Relaxed surfaces of Sr2Pd12P7 (P-3)

Miller indices refer to the conventional cell with roughly a = 9.8 Å, c = 4.1 Å. A slab's termination, or an adsorbate's site, needn't be the most stable one. Unless it was free, the lattice is the bulk crystal's, which may come from another functional.

A (0001) slab (21 P, 36 Pd and 6 Sr atoms), relaxed in r2SCAN:
63
Lattice="9.765 0 0 -4.8825 8.4567 0 0 0 25.71" pbc="T T F"
P 0 0 7.141
Sr 4.883 2.819 7.584
P 0.861 3.386 7.801
P -2.381 6.018 7.801
P 1.519 7.51 7.801
Pd -1.539 3.753 7.985
Pd 2.402 5.248 7.985
Pd -0.863 7.913 7.985
Pd 7.893 0.842 8.064
Pd 1.665 1.201 8.064
Pd 5.09 6.414 8.064
Pd 5.793 0.558 9.802
P 3.44 0.93 9.789
P 7.24 2.514 9.789
Pd 2.469 3.161 9.802
Pd 6.385 4.738 9.802
P 3.968 5.013 9.789
Sr 0 5.638 9.784
Pd -0.191 2.257 9.927
Pd 3.023 7.162 9.927
Pd -2.832 7.494 9.927
P 0.85 3.432 11.814
Pd -1.637 3.722 11.84
Pd 2.477 5.178 11.84
P -2.335 6.005 11.814
P 1.486 7.477 11.814
Pd -0.84 8.013 11.84
Pd 7.824 0.892 11.852
Pd 1.743 1.235 11.852
Sr 4.883 2.819 11.853
Pd 5.081 6.33 11.852
P 0 0 12.855
Pd 5.723 0.443 13.87
P 3.397 0.98 13.896
Pd -0.198 2.127 13.858
P 7.218 2.452 13.896
Pd 2.405 3.279 13.87
Pd 6.52 4.734 13.87
P 4.033 5.025 13.896
Sr 0 5.638 13.857
Pd 3.14 7.222 13.858
Pd -2.941 7.565 13.858
Pd 7.715 0.963 15.783
Pd 1.859 1.294 15.783
Pd 5.074 6.2 15.783
Sr 4.883 2.819 15.926
P 0.914 3.444 15.921
Pd -1.503 3.718 15.908
Pd 2.414 5.296 15.908
P -2.357 5.943 15.921
P 1.443 7.527 15.921
Pd -0.911 7.899 15.908
Pd -0.207 2.042 17.646
Pd 3.217 7.256 17.646
Pd -3.01 7.615 17.646
Pd 5.746 0.544 17.725
Pd 2.481 3.209 17.725
Pd 6.421 4.704 17.725
P 3.363 0.947 17.909
P 7.263 2.439 17.909
P 4.021 5.071 17.909
Sr 0 5.638 18.126
P 0 0 18.569

A (10-10) slab (28 P, 48 Pd and 8 Sr atoms), relaxed in r2SCAN with the first 42 atoms held:
84
Lattice="8.1639 0 0 0 9.765 0 0 0 32.3135" pbc="T T F"
P 3.051 2.342 12.289
P 7.132 2.342 12.289
Sr 1.017 0 12.601
Sr 5.099 0 12.601
Pd 3.056 7.288 12.975
Pd 7.138 7.288 12.975
P 1.031 5.783 13.235
P 5.113 5.783 13.235
Pd 1.026 3.32 13.462
Pd 5.108 3.32 13.462
Pd 3.056 1.562 14.559
Pd 7.138 1.562 14.559
P 3.051 8.864 14.786
P 7.132 8.864 14.786
Pd 1.026 7.359 15.046
Pd 5.108 7.359 15.046
Sr 3.065 4.883 15.42
Sr 7.147 4.883 15.42
P 1.031 2.54 15.732
P 5.113 2.54 15.732
Pd 1.073 0.205 16.157
Pd 5.155 0.205 16.157
Pd 3.009 8.065 17.02
Pd 7.091 8.065 17.02
P 1.031 6.324 17.292
P 5.113 6.324 17.292
Pd 3.009 1.906 17.376
Pd 7.091 1.906 17.376
Pd 1.026 3.968 17.752
Pd 5.108 3.968 17.752
P 0 0 18.239
P 4.082 0 18.239
Pd 3.056 5.797 18.726
Pd 7.138 5.797 18.726
Pd 1.073 7.859 19.102
Pd 5.155 7.859 19.102
P 3.051 3.441 19.185
P 7.132 3.441 19.185
Pd 1.073 1.7 19.458
Pd 5.155 1.7 19.458
Pd 3.009 9.56 20.321
Pd 7.091 9.56 20.321
Pd 3.022 2.847 8.5
Pd 7.157 2.853 8.504
P 1.006 1.613 8.633
P 5.096 1.422 8.843
Pd 2.912 6.95 8.944
Pd 7.282 6.953 8.947
Pd 1.01 4.797 9.197
Pd 1.016 9.165 9.488
P 3.354 4.826 9.568
P 6.828 4.831 9.575
Pd 5.098 8.819 9.571
Pd 3.215 0.907 10.336
Pd 6.982 0.907 10.336
Pd 5.09 3.257 10.438
P 3.016 8.34 10.702
P 7.183 8.342 10.705
Pd 1.014 2.539 10.791
Pd 5.097 6.175 10.853
Pd 1.017 6.863 11.13
Pd 2.85 4.672 11.857
Pd 7.354 4.671 11.86
P 3.045 7.228 20.777
P 7.14 7.224 20.778
Sr 1.016 4.918 21.133
Sr 5.101 4.912 21.055
Pd 3.024 2.42 21.395
Pd 7.191 2.409 21.397
P 5.117 0.836 21.67
P 1.038 0.927 21.721
Pd 1.019 8.239 21.887
Pd 5.097 8.193 21.863
Pd 3.006 6.566 23.141
Pd 7.189 6.57 23.146
Pd 5.11 2.535 23.218
Pd 1.024 2.736 23.307
P 3.123 3.896 23.402
P 7.089 3.899 23.41
Sr 3.061 0.033 23.956
Sr 7.143 0.033 23.956
Pd 5.1 5.075 24.126
P 5.1 7.423 24.106
P 1.019 7.483 24.092

A (21-30) slab (28 P, 48 Pd and 8 Sr atoms), relaxed in r2SCAN:
84
Lattice="4.0819 0 0 0 25.8358 0 0 0 27.8679" pbc="T T F"
Sr 1.06 11.177 8.062
Pd 1.018 22.064 8.125
Pd 1.031 0.686 8.437
Pd 1.021 17.48 8.443
Pd 1.031 3.384 8.473
Pd 1.055 7.798 8.546
P 3.058 16.283 8.608
P 3.075 2.025 8.746
P 3.091 8.962 8.827
Pd 0.989 14.813 8.793
P 1.015 19.854 8.985
P 1.029 24.234 9.103
P 1.071 5.532 9.346
P 3.092 13.098 9.32
Pd 3.059 18.76 9.714
Pd 3.069 25.33 9.835
Pd 3.07 4.056 10.204
Pd 3.105 6.885 10.151
Sr 3.058 22.071 10.22
Pd 3.091 10.881 10.439
Pd 3.044 15.112 10.702
Pd 1.05 12.909 10.808
Pd 1.141 8.818 11.127
Sr 1.024 1.811 11.258
Pd 1.011 17.132 11.398
Pd 1.005 19.878 11.452
Pd 1.032 24.245 11.517
Pd 1.081 5.496 11.703
P 1.074 10.932 12.073
P 3.043 18.531 12.114
P 3.831 7.38 12.315
P 1.023 14.972 12.25
P 3.055 25.519 12.315
P 3.051 3.826 12.573
P 1.023 22.001 12.552
Pd 3.119 9.523 12.962
Pd 3.059 16.381 13.24
Sr 3.084 12.907 13.321
Pd 3.008 20.644 13.331
Pd 3.01 23.527 13.593
Pd 3.061 1.754 13.832
Pd 3.035 5.825 13.85
Pd 1.021 3.782 14.036
Pd 1.047 25.547 14.018
Pd 1.072 7.845 14.275
Pd 1.074 10.728 14.537
Sr 0.998 18.465 14.547
Pd 1.023 14.991 14.628
Pd 0.963 21.849 14.906
P 1.031 1.71 15.295
P 3.059 9.371 15.316
P 1.027 5.853 15.553
P 3.059 16.401 15.617
P 0.25 23.992 15.553
P 1.039 12.841 15.753
P 3.007 20.44 15.795
Pd 3.001 0.04 16.165
Pd 3.05 7.127 16.351
Pd 3.077 11.494 16.416
Pd 3.071 14.241 16.47
Sr 3.058 3.725 16.61
Pd 2.941 22.555 16.741
Pd 3.032 18.463 17.06
Pd 1.038 16.26 17.165
Pd 0.991 20.491 17.429
Sr 1.024 9.301 17.648
Pd 1.012 1.48 17.664
Pd 0.977 24.487 17.717
Pd 1.013 6.042 18.033
Pd 1.023 12.612 18.154
P 3.011 0.005 18.522
P 0.99 18.275 18.547
P 3.053 7.138 18.765
P 3.067 11.518 18.883
P 0.991 22.41 19.041
P 1.007 3.512 19.122
Pd 3.093 16.559 19.075
P 1.024 15.089 19.26
Pd 3.027 23.574 19.322
Pd 3.051 2.152 19.395
Pd 3.051 4.85 19.431
Pd 3.061 13.892 19.425
Pd 3.064 9.308 19.743
Sr 3.022 20.195 19.806

A (11-20) slab (21 P, 36 Pd and 6 Sr atoms), relaxed in r2SCAN with the first 26 atoms held:
63
Lattice="4.0819 0 0 0 16.9135 0 0 0 30.2529" pbc="T T F"
Pd 1.073 6.375 12.377
Sr 1.017 2.819 12.583
P 0 8.457 12.583
Sr 3.065 14.095 12.583
Pd 3.009 10.539 12.788
P 3.051 5.004 13.483
Pd 1.026 16.426 13.497
P 3.051 0.946 14.024
Pd 1.026 12.137 14.145
Pd 3.009 7.238 14.283
Pd 1.073 9.32 14.488
P 1.031 14.407 14.925
Pd 1.026 5.264 14.988
Pd 3.056 3.193 15.059
P 3.051 10.964 15.123
Pd 3.009 16.05 15.559
Pd 1.073 1.219 15.765
Pd 3.056 13.233 15.903
P 1.031 7.51 16.023
P 1.031 3.453 16.564
Pd 3.056 8.944 16.55
Pd 1.073 14.831 17.26
P 0 0 17.465
Sr 3.065 5.638 17.465
Sr 1.017 11.276 17.465
Pd 3.009 2.082 17.67
Sr 1.026 11.26 7.707
P 3.058 13.335 8.675
Pd 1.012 8.041 8.8
P 3.05 9.257 8.787
Pd 1.036 3.732 9.569
Pd 3.059 15.429 9.775
Pd 1.025 1.047 9.937
P 1.055 6.023 10.029
Pd 1.02 13.562 9.996
P 3.072 2.515 10.083
Pd 3.064 11.479 10.133
Pd 3.052 7.639 10.637
Pd 1.09 9.676 10.998
P 1.018 15.915 11.022
Pd 3.075 4.827 11.065
Pd 3.067 0.476 11.714
P 1.037 11.888 11.715
Pd 1.027 7.92 18.347
P 3.035 13.509 18.264
P 3.067 9.528 18.936
Pd 1.002 3.633 19.057
Pd 3.056 15.645 19.096
Pd 1.081 0.796 19.382
Pd 3.088 11.847 19.81
P 3.036 2.48 20.028
P 1.008 5.982 19.976
Pd 1.075 13.853 20.052
Pd 3.078 7.576 20.251
Pd 1.032 9.799 20.385
Pd 3.04 4.822 20.514
Pd 3.115 0.427 21.24
P 1.076 16.095 21.219
P 1.048 11.883 21.598
Pd 1.039 7.296 22.005
Pd 3.077 10.521 22.135
Sr 3.093 14.059 22.388
P 3.079 8.273 22.639

A (12-30) slab (28 P, 48 Pd and 8 Sr atoms), relaxed in r2SCAN with the first 32 atoms held:
84
Lattice="4.0819 0 0 0 25.8358 0 0 0 28.0543" pbc="T T F"
Pd 3.056 10.455 11.735
Pd 1.026 22.363 11.965
Sr 1.017 12.918 12.192
P 1.031 24.74 12.302
Pd 1.073 2.721 12.423
Pd 3.009 0.638 12.615
P 3.051 15.233 12.664
P 1.031 5.066 12.786
Pd 1.073 19.662 12.835
Pd 3.009 17.579 13.027
P 3.051 21.396 13.147
Sr 3.065 7.382 13.258
Pd 3.056 23.772 13.485
Pd 1.026 9.844 13.715
P 3.051 11.352 13.962
Pd 3.009 3.929 14.131
Pd 1.026 15.774 14.093
P 0 1.845 14.323
Pd 1.073 25.598 14.515
Pd 3.056 13.753 14.553
P 1.031 18.175 14.685
Pd 3.056 19.682 14.931
Pd 1.026 5.754 15.161
Sr 1.017 22.145 15.389
P 1.031 8.131 15.499
Pd 1.073 11.948 15.619
Pd 3.009 9.865 15.811
P 3.051 24.46 15.86
Pd 1.073 3.053 16.031
P 1.031 14.293 15.982
Pd 3.009 0.97 16.223
P 3.051 4.787 16.344
P 1.013 9.377 7.525
Pd 1.052 23.496 7.857
Pd 3.052 10.462 7.979
P 1.015 0.004 8.199
Pd 1.021 7.263 8.443
Pd 3.107 21.445 8.371
Pd 3.052 1.015 8.7
Sr 1.023 3.684 8.776
Pd 1.116 13.046 9.044
P 1.128 15.441 9.146
P 3.061 6.029 9.213
Pd 1.029 19.412 9.352
P 1.07 21.753 9.438
Pd 2.772 17.312 9.531
Pd 1.009 10.399 9.764
P 3.125 12.04 9.778
Pd 3.064 8.273 10.059
Pd 3.154 14.554 10.111
Sr 3.075 24.044 10.068
Pd 1.018 0.664 10.568
P 3.055 2.153 10.758
Pd 1.022 6.467 10.998
Pd 3.025 20.492 11.002
P 4.045 18.407 11.06
Pd 3.051 4.492 11.218
Pd 0.965 16.285 11.353
P 1.024 8.838 11.498
Sr 3.069 16.621 16.448
Pd 3.064 7.155 16.615
Pd 1.017 19.065 16.853
Pd 1.012 25.012 17.249
P 3.062 20.667 17.252
Pd 3.109 13.122 17.465
P 1.024 1.516 17.814
Pd 0.994 8.907 17.784
P 0.976 11.333 17.812
Pd 3.06 23.066 17.894
Pd 3.059 3.123 18.038
Pd 1.037 15.047 18.266
Pd 1.019 21.294 18.456
Pd 3.027 10.575 18.7
Pd 3.06 18.917 18.735
P 3.042 8.159 18.817
P 1.027 17.46 18.831
Sr 1.018 5.65 18.888
P 1.017 23.566 19.133
Pd 1.032 12.66 19.622
P 3.068 14.015 19.626
Pd 3.071 16.351 19.568
Sr 3.057 0.015 19.761
Pd 1.024 2.599 19.859
P 3.064 3.52 20.419

A (10-10) slab (14 P, 24 Pd and 4 Sr atoms), relaxed in r2SCAN with the first 19 atoms held:
42
Lattice="4.0819 0 0 0 9.765 0 0 0 31.4503" pbc="T T F"
Pd 3.056 7.288 12.112
P 1.031 5.783 12.372
Pd 1.026 3.32 12.599
Pd 3.056 1.562 13.696
P 3.051 8.864 13.922
Pd 1.026 7.359 14.183
Sr 3.065 4.883 14.557
P 1.031 2.54 14.869
Pd 1.073 0.205 15.294
Pd 3.009 8.065 16.157
P 1.031 6.324 16.429
Pd 3.009 1.906 16.512
Pd 1.026 3.968 16.888
P 0 0 17.376
Pd 3.056 5.797 17.863
Pd 1.073 7.859 18.239
P 3.051 3.441 18.322
Pd 1.073 1.7 18.594
Pd 3.009 9.56 19.458
Pd 3.349 2.873 7.709
P 1.191 1.443 7.965
Pd 3.017 6.809 8.232
Pd 1.038 8.947 8.737
P 3.757 4.774 8.877
Pd 3.068 0.919 9.514
Pd 1.243 3.155 9.627
P 3.083 8.349 9.877
Pd 1.002 6.386 10.109
Pd 3.068 4.667 11.104
P 3.039 2.336 11.435
Sr 1.023 9.763 11.786
P 3.055 7.227 19.886
Sr 1.02 4.903 20.211
Pd 3.064 2.427 20.532
P 1.039 0.857 20.824
Pd 1.02 8.205 21.017
Pd 3.065 6.625 22.282
Pd 1.028 2.541 22.42
P 3.069 3.894 22.605
Sr 3.067 0.05 23.095
Pd 1.026 5.081 23.272
P 1.027 7.458 23.266
